Relaxed structures from a DFT study of Ti(NH3)Br3 adsorbed on N/Ti-terminated TiN(100)

They can include metastable forms and reference structures, such as a clean host or a free molecule. Learned potentials proposed many of the starting structures, and made any amorphous part.

A slab (Br3H3N49Ti49, net moment 0.4 μB), relaxed in rev-vdW-DF2 with the first 48 atoms held:
104
Lattice="10.7848 0 0 -4.148 9.9552 0 0 0 25" pbc="T T F"
N 0.01 0 6
Ti 2.084 0.415 6
N 4.158 0.83 6
Ti 6.232 1.244 6
N 8.306 1.659 6
Ti -0.405 2.074 6
N 1.669 2.489 6
Ti 3.743 2.904 6
N 5.817 3.318 6
Ti 7.891 3.733 6
N -0.82 4.148 6
Ti 1.254 4.563 6
N 3.328 4.978 6
Ti 5.402 5.392 6
N 7.476 5.807 6
Ti -1.234 6.222 6
N 0.84 6.637 6
Ti 2.914 7.052 6
N 4.988 7.466 6
Ti 7.062 7.881 6
N -1.649 8.296 6
Ti 0.425 8.711 6
N 2.499 9.126 6
Ti 4.573 9.54 6
Ti 0.01 0 8.115
N 2.084 0.415 8.115
Ti 4.158 0.83 8.115
N 6.232 1.244 8.115
Ti 8.306 1.659 8.115
N -0.405 2.074 8.115
Ti 1.669 2.489 8.115
N 3.743 2.904 8.115
Ti 5.817 3.318 8.115
N 7.891 3.733 8.115
Ti -0.82 4.148 8.115
N 1.254 4.563 8.115
Ti 3.328 4.978 8.115
N 5.402 5.392 8.115
Ti 7.476 5.807 8.115
N -1.234 6.222 8.115
Ti 0.84 6.637 8.115
N 2.914 7.052 8.115
Ti 4.988 7.466 8.115
N 7.062 7.881 8.115
Ti -1.649 8.296 8.115
N 0.425 8.711 8.115
Ti 2.499 9.126 8.115
N 4.573 9.54 8.115
N 0.02 0.001 10.248
Ti 6.206 1.234 10.219
N 8.304 1.66 10.235
Ti -0.373 2.068 10.222
Ti 3.722 2.877 10.227
N 5.814 3.319 10.24
Ti 7.898 3.735 10.208
N -0.82 4.149 10.238
Ti 1.254 4.536 10.221
N 3.328 4.976 10.24
Ti 5.402 5.394 10.211
N 7.475 5.806 10.239
Ti -1.239 6.24 10.222
N 0.838 6.637 10.24
Ti 2.908 7.059 10.207
N 4.987 7.466 10.236
Ti 7.078 7.89 10.225
Ti 0.398 8.734 10.23
N 2.494 9.125 10.24
Ti 4.576 9.54 10.217
N 4.151 0.829 10.262
N 1.672 2.48 10.258
N -1.65 8.304 10.259
Ti 2.1 0.42 10.391
Ti 8.29 1.675 12.215
Ti 5.818 3.337 12.228
Ti -0.837 4.153 12.227
Ti 3.341 4.989 12.228
Ti 7.46 5.796 12.232
Ti 0.858 6.628 12.226
Ti 4.976 7.445 12.221
Ti 2.506 9.113 12.231
N 6.265 1.254 12.328
Ti 1.653 2.567 12.346
N 3.755 2.931 12.347
N 1.248 4.595 12.338
N -1.231 6.189 12.34
Ti -1.637 8.214 12.345
N 0.444 8.693 12.346
Ti 6.583 9.939 12.252
Ti 4.227 0.847 12.359
N -0.432 2.075 12.357
N 7.886 3.732 12.378
N 5.399 5.393 12.381
N 2.914 7.05 12.378
N 7.037 7.865 12.36
N 4.567 9.539 12.391
N 2.079 0.412 12.485
Ti 2.084 0.415 14.435
H 10.037 0.713 14.885
H 6.208 9.026 14.888
Br 4.5 0.896 15.031
Br 1.471 2.795 15.078
Br -1.722 7.939 15.081
N 6.592 9.953 15.112
H 0.061 0.021 16.135

A slab (Br3H3N49Ti49, net moment 0.5 μB), relaxed in rev-vdW-DF2 with the first 48 atoms held:
104
Lattice="10.7848 0 0 -4.148 9.9552 0 0 0 25" pbc="T T F"
N 0.01 0 6
Ti 2.084 0.415 6
N 4.158 0.83 6
Ti 6.232 1.244 6
N 8.306 1.659 6
Ti -0.405 2.074 6
N 1.669 2.489 6
Ti 3.743 2.904 6
N 5.817 3.318 6
Ti 7.891 3.733 6
N -0.82 4.148 6
Ti 1.254 4.563 6
N 3.328 4.978 6
Ti 5.402 5.392 6
N 7.476 5.807 6
Ti -1.234 6.222 6
N 0.84 6.637 6
Ti 2.914 7.052 6
N 4.988 7.466 6
Ti 7.062 7.881 6
N -1.649 8.296 6
Ti 0.425 8.711 6
N 2.499 9.126 6
Ti 4.573 9.54 6
Ti 0.01 0 8.115
N 2.084 0.415 8.115
Ti 4.158 0.83 8.115
N 6.232 1.244 8.115
Ti 8.306 1.659 8.115
N -0.405 2.074 8.115
Ti 1.669 2.489 8.115
N 3.743 2.904 8.115
Ti 5.817 3.318 8.115
N 7.891 3.733 8.115
Ti -0.82 4.148 8.115
N 1.254 4.563 8.115
Ti 3.328 4.978 8.115
N 5.402 5.392 8.115
Ti 7.476 5.807 8.115
N -1.234 6.222 8.115
Ti 0.84 6.637 8.115
N 2.914 7.052 8.115
Ti 4.988 7.466 8.115
N 7.062 7.881 8.115
Ti -1.649 8.296 8.115
N 0.425 8.711 8.115
Ti 2.499 9.126 8.115
N 4.573 9.54 8.115
N 0.009 0 10.237
Ti 2.108 0.391 10.224
N 4.161 0.818 10.246
Ti 6.223 1.224 10.227
N 8.306 1.661 10.238
Ti -0.402 2.069 10.208
N 1.669 2.49 10.235
Ti 3.745 2.892 10.228
N 5.817 3.318 10.236
Ti 7.89 3.733 10.211
N -0.821 4.151 10.24
Ti 1.254 4.59 10.22
N 3.327 4.98 10.242
Ti 5.393 5.396 10.208
N 7.478 5.808 10.239
Ti -1.218 6.25 10.227
Ti 2.882 7.069 10.23
N 4.986 7.467 10.239
Ti 7.084 7.891 10.22
Ti 4.553 9.536 10.22
N 0.837 6.643 10.262
N -1.641 8.297 10.257
N 2.491 9.123 10.258
Ti 0.426 8.699 10.387
Ti -0.002 0.014 12.226
Ti 8.312 1.679 12.23
Ti 1.643 2.495 12.215
Ti 5.838 3.337 12.221
Ti -0.837 4.141 12.229
Ti 3.343 4.981 12.232
Ti 7.47 5.792 12.227
Ti 5.003 7.454 12.225
N 2.067 0.438 12.347
Ti 4.151 0.877 12.28
N 1.258 4.531 12.332
N -1.256 6.202 12.347
N 2.938 7.041 12.347
N 7.029 7.874 12.339
Ti -1.732 8.281 12.342
Ti 2.582 9.147 12.342
N 4.606 9.55 12.34
N 6.243 1.275 12.35
N -0.406 2.079 12.377
N 3.742 2.914 12.401
N 7.89 3.736 12.381
N 5.404 5.393 12.378
Ti 0.849 6.567 12.361
N 0.425 8.711 12.467
H 3.923 1.891 14.335
Ti 0.415 8.752 14.411
N 4.11 1.034 14.898
Br 0.899 6.337 15.031
Br -2.008 8.401 15.084
Br 2.786 9.366 15.086
H 3.282 0.916 15.496
H 4.922 1.264 15.485

A slab (Br3H3N49Ti49, net moment 0.5 μB), relaxed in rev-vdW-DF2 with the first 48 atoms held:
104
Lattice="10.7848 0 0 -4.148 9.9552 0 0 0 25" pbc="T T F"
N 0.01 0 6
Ti 2.084 0.415 6
N 4.158 0.83 6
Ti 6.232 1.244 6
N 8.306 1.659 6
Ti -0.405 2.074 6
N 1.669 2.489 6
Ti 3.743 2.904 6
N 5.817 3.318 6
Ti 7.891 3.733 6
N -0.82 4.148 6
Ti 1.254 4.563 6
N 3.328 4.978 6
Ti 5.402 5.392 6
N 7.476 5.807 6
Ti -1.234 6.222 6
N 0.84 6.637 6
Ti 2.914 7.052 6
N 4.988 7.466 6
Ti 7.062 7.881 6
N -1.649 8.296 6
Ti 0.425 8.711 6
N 2.499 9.126 6
Ti 4.573 9.54 6
Ti 0.01 0 8.115
N 2.084 0.415 8.115
Ti 4.158 0.83 8.115
N 6.232 1.244 8.115
Ti 8.306 1.659 8.115
N -0.405 2.074 8.115
Ti 1.669 2.489 8.115
N 3.743 2.904 8.115
Ti 5.817 3.318 8.115
N 7.891 3.733 8.115
Ti -0.82 4.148 8.115
N 1.254 4.563 8.115
Ti 3.328 4.978 8.115
N 5.402 5.392 8.115
Ti 7.476 5.807 8.115
N -1.234 6.222 8.115
Ti 0.84 6.637 8.115
N 2.914 7.052 8.115
Ti 4.988 7.466 8.115
N 7.062 7.881 8.115
Ti -1.649 8.296 8.115
N 0.425 8.711 8.115
Ti 2.499 9.126 8.115
N 4.573 9.54 8.115
Ti 2.116 0.399 10.229
Ti 6.215 1.216 10.226
N 8.305 1.658 10.239
Ti -0.395 2.071 10.208
N 1.67 2.486 10.242
Ti 3.743 2.876 10.22
N 5.819 3.315 10.24
Ti 7.893 3.734 10.211
N -0.82 4.149 10.236
Ti 1.252 4.574 10.228
N 3.329 4.977 10.236
Ti 5.399 5.398 10.208
N 7.476 5.806 10.238
Ti -1.226 6.242 10.227
N 0.837 6.648 10.246
Ti 2.89 7.076 10.224
N 4.988 7.466 10.237
Ti 7.08 7.885 10.22
Ti 4.55 9.53 10.22
N -4.137 9.954 10.239
N 4.16 0.823 10.262
N -1.642 8.298 10.258
N 2.49 9.124 10.257
Ti 0.423 8.723 10.387
Ti -0.005 0.013 12.225
Ti 8.312 1.674 12.227
Ti 1.655 2.486 12.232
Ti 5.834 3.325 12.229
Ti -0.841 4.129 12.22
Ti 3.355 4.971 12.216
Ti 7.471 5.788 12.23
Ti 4.999 7.453 12.226
N 2.06 0.425 12.347
N 6.253 1.264 12.348
N 3.74 2.935 12.332
Ti 0.846 6.589 12.28
N 2.931 7.028 12.347
N 7.029 7.872 12.34
Ti -1.734 8.275 12.341
Ti 2.582 9.141 12.342
N 4.605 9.548 12.339
Ti 4.149 0.899 12.361
N -0.407 2.074 12.377
N 7.893 3.73 12.381
N 1.256 4.552 12.401
N 5.403 5.387 12.377
N -1.245 6.192 12.351
N 0.424 8.71 12.468
H 1.057 5.572 14.332
Ti 0.433 8.669 14.411
N 0.886 6.432 14.896
Br 4.097 1.13 15.031
Br -1.937 8.056 15.086
Br 2.857 9.02 15.084
H 0.078 6.211 15.492
H 1.722 6.542 15.484
